Relaxed point defects in Pm2InTe (Cmcm)

Each is one defect in a periodic cell, named by the atoms that it adds and removes. Nearby atoms may have rearranged, and its site needn't be the most stable one. Unless it was free, the lattice is the bulk crystal's, which may come from another functional.

One In vacancy (In11Pm24Te12), relaxed in r2SCAN+rVV10:
47
Lattice="9.1495 0 -4.3935 -2.2874 -12.0893 0 -4.5747 -24.1786 -13.1806" pbc="T T T"
Te 2.272 -31.679 -16.48
Pm 2.29 -28.621 -16.477
Pm 4.532 -22.658 -16.484
Pm -0.008 -31.977 -14.256
Te 0.007 -28.826 -14.275
Pm 0.067 -25.724 -14.264
In 2.287 -23.171 -14.271
Pm -2.289 -28.457 -12.096
In -2.333 -25.211 -12.099
In 2.29 -25.199 -12.05
Pm -0.017 -22.636 -12.092
Pm 4.578 -22.633 -12.087
Te -0.017 -19.537 -12.072
Te 4.575 -19.534 -12.068
Pm 4.584 -16.365 -12.098
Te -4.561 -28.836 -9.888
Pm -4.625 -25.731 -9.88
Pm -0.022 -25.75 -9.896
In -2.297 -23.181 -9.896
In 2.286 -23.172 -9.886
Pm -2.307 -19.912 -9.884
Pm 2.277 -19.911 -9.886
Te 2.296 -16.752 -9.889
Te -0.015 -19.536 -7.701
Pm 0.007 -16.372 -7.689
Pm 4.584 -16.368 -7.672
In 0.004 -13.121 -7.686
In 4.573 -13.108 -7.72
Pm 2.272 -10.542 -7.693
Pm 6.867 -10.548 -7.675
Te 6.862 -7.448 -7.7
Pm -2.277 -19.921 -5.491
Te -2.278 -16.754 -5.489
Te 2.288 -16.737 -5.492
Pm -2.252 -13.659 -5.478
Pm 2.358 -13.634 -5.49
In 0.007 -11.088 -5.483
In 4.566 -11.082 -5.5
Pm 4.562 -7.8 -5.515
In 0.054 -13.117 -3.282
Pm 2.309 -10.529 -3.284
Te 2.288 -7.444 -3.295
Pm 2.306 -4.276 -3.281
Pm -2.332 -13.641 -1.125
In -0.003 -11.081 -1.098
Pm -0.004 -7.812 -1.102
Te 0.01 -4.654 -1.099
